Relaxed structures: F-43m ZnSe(110) on P21/c Ba3As14(010)

3 cells of ZnSe(110) on 1 of Ba3As14(010), with [1-12] along [100]; the film is strained by +3.0% and −0.5% in the plane and −0.5% along its normal. The learned potential PET-MAD placed the film on the substrate, for up to three pairs of terminations. DFT then relaxed up to 6 Å on each side of the interface, with the rest of the substrate held and the rest of the film rigid, and the same atoms of each slab alone.

The interface (56 As, 12 Ba, 30 Se and 30 Zn atoms), relaxed in r2SCAN+rVV10:
128
Lattice="6.8782 0 0 -0.0321 10.0673 0 0 0 61.44" pbc="T T F"
As 1.077 8.619 6.97
As 2.746 7.128 7.918
As 1.454 5.113 8.35
As 6.264 8.39 8.593
Ba 1.793 0.874 9.127
As 6.52 6.113 9.515
As 2.905 8.13 10.164
As 0.6 8.009 10.817
As 6.079 1.896 10.866
Ba 3.466 5.042 10.992
As 3.862 1.777 11.707
As 0.4 3.762 11.991
As 0.667 1.395 12.844
Ba 4.742 8.783 13.026
As 5.676 4.774 13.443
As 4.279 2.815 13.88
As 2.549 6.353 13.925
As 6.004 1.319 14.695
As 0.823 7.849 14.739
As 2.221 9.808 15.177
Ba 1.319 3.749 15.594
As 4.092 6.428 15.776
As 3.797 8.79 16.652
As 0.427 6.801 16.913
Ba 0 0 17.73
As 4.18 3.163 17.681
As 2.666 6.904 17.78
As 6.419 3.266 18.547
As 3.049 1.278 18.809
As 2.754 3.639 19.684
Ba 5.527 6.318 19.866
As 4.625 0.26 20.284
As 6.023 2.218 20.721
As 0.842 8.748 20.766
As 4.297 3.714 21.536
As 2.567 7.252 21.58
As 1.17 5.293 22.017
Ba 2.104 1.285 22.435
As 6.177 8.673 22.617
As 6.472 6.311 23.493
As 2.964 8.3 23.754
As 6.121 1.871 24.522
Ba 3.423 5.034 24.571
As 0.725 8.197 24.62
As 3.882 1.768 25.388
As 0.374 3.756 25.649
As 0.669 1.394 26.525
Ba 4.742 8.783 26.707
As 5.676 4.774 27.125
As 4.279 2.815 27.562
As 2.549 6.353 27.606
As 6.004 1.319 28.376
As 0.823 7.849 28.421
As 2.221 9.808 28.858
Ba 1.227 3.831 29.317
As 4.1 6.391 29.44
As 3.817 8.747 30.302
As 0.446 6.884 30.643
As 3.773 2.58 31.17
Ba 6.837 0.136 31.327
As 2.7 6.882 31.454
As 5.929 3.301 31.926
As 3.001 0.79 32.722
As 2.28 3.11 33.082
Ba 5.536 6.347 33.65
As 4.926 0.317 34.069
As 5.812 2.564 34.24
As 3.802 3.92 34.71
Se 1.912 1.014 36.383
Se 0.06 4.699 36.416
Se 4.422 7.746 36.441
Zn 4.174 0.178 36.487
Zn 2.264 3.407 36.605
Zn 6.522 6.898 37.207
Se 5.522 1.187 38.341
Zn 5.679 3.679 38.342
Zn 0.971 0.403 38.472
Se 3.362 4.484 38.515
Zn 3.34 6.935 38.486
Se 1.118 7.981 38.65
Zn 4.482 0.352 40.416
Se 6.766 4.51 40.42
Se 2.167 1.192 40.462
Zn 2.187 3.651 40.485
Zn 6.745 6.981 40.522
Se 4.476 7.907 40.45
Zn 1.05 0.317 42.439
Se 5.634 1.188 42.439
Zn 5.625 3.673 42.439
Se 3.33 4.543 42.439
Zn 3.321 7.029 42.439
Se 1.027 7.899 42.439
Zn 4.489 0.317 44.424
Se 2.195 1.188 44.424
Zn 2.186 3.673 44.424
Se 6.769 4.543 44.424
Zn 6.761 7.029 44.424
Se 4.466 7.899 44.424
Zn 1.05 0.317 46.409
Se 5.634 1.188 46.409
Zn 5.625 3.673 46.409
Se 3.33 4.543 46.409
Zn 3.321 7.029 46.409
Se 1.027 7.899 46.409
Zn 4.489 0.317 48.394
Se 2.195 1.188 48.394
Zn 2.186 3.673 48.394
Se 6.769 4.543 48.394
Zn 6.761 7.029 48.394
Se 4.466 7.899 48.394
Zn 1.04 0.312 50.354
Se 5.618 1.182 50.391
Zn 5.615 3.668 50.354
Se 3.315 4.537 50.391
Zn 3.311 7.024 50.354
Se 1.012 7.893 50.391
Se 2.189 1.197 52.346
Se 6.764 4.553 52.346
Se 4.46 7.908 52.346
Zn 4.486 0.33 52.429
Zn 2.182 3.686 52.429
Zn 6.757 7.042 52.429
Zn 0.716 0.068 53.864
Zn 5.29 3.424 53.864
Zn 2.987 6.78 53.864
Se 5.535 1.122 54.475
Se 3.232 4.478 54.475
Se 0.928 7.833 54.475

The strained slab of F-43m ZnSe(110) alone (30 Se and 30 Zn atoms), relaxed in r2SCAN+rVV10:
60
Lattice="6.8782 0 0 -0.0321 10.0673 0 0 0 32" pbc="T T F"
Se 2.102 1.109 6.941
Se 6.678 4.465 6.942
Se 4.372 7.82 6.941
Zn 4.158 0.054 7.553
Zn 1.857 3.411 7.553
Zn 6.429 6.766 7.553
Zn 1.052 0.323 8.99
Zn 5.627 3.678 8.99
Zn 3.322 7.034 8.99
Se 5.632 1.187 9.072
Se 3.33 4.544 9.071
Se 1.025 7.9 9.072
Se 2.183 1.178 11.027
Se 6.757 4.534 11.027
Se 4.453 7.889 11.027
Zn 4.483 0.309 11.065
Zn 2.18 3.666 11.064
Zn 6.754 7.021 11.065
Zn 1.053 0.319 13.024
Se 5.637 1.19 13.024
Zn 5.628 3.675 13.024
Se 3.333 4.545 13.024
Zn 3.324 7.03 13.024
Se 1.03 7.901 13.024
Zn 4.492 0.319 15.009
Se 2.198 1.19 15.009
Zn 2.189 3.675 15.009
Se 6.772 4.545 15.009
Zn 6.764 7.03 15.009
Se 4.469 7.901 15.009
Zn 1.053 0.319 16.994
Se 5.637 1.19 16.994
Zn 5.628 3.675 16.994
Se 3.333 4.545 16.994
Zn 3.324 7.03 16.994
Se 1.03 7.901 16.994
Zn 4.492 0.319 18.978
Se 2.198 1.19 18.978
Zn 2.189 3.675 18.978
Se 6.772 4.545 18.978
Zn 6.764 7.03 18.978
Se 4.469 7.901 18.978
Zn 1.043 0.314 20.938
Zn 5.618 3.67 20.938
Zn 3.314 7.025 20.938
Se 5.621 1.183 20.976
Se 3.318 4.539 20.976
Se 1.015 7.895 20.976
Se 2.192 1.199 22.93
Se 6.767 4.554 22.93
Se 4.463 7.91 22.93
Zn 4.489 0.332 23.014
Zn 2.185 3.687 23.014
Zn 6.76 7.043 23.014
Zn 0.719 0.07 24.449
Zn 5.293 3.426 24.449
Zn 2.99 6.781 24.449
Se 5.538 1.124 25.059
Se 3.235 4.479 25.059
Se 0.931 7.835 25.059
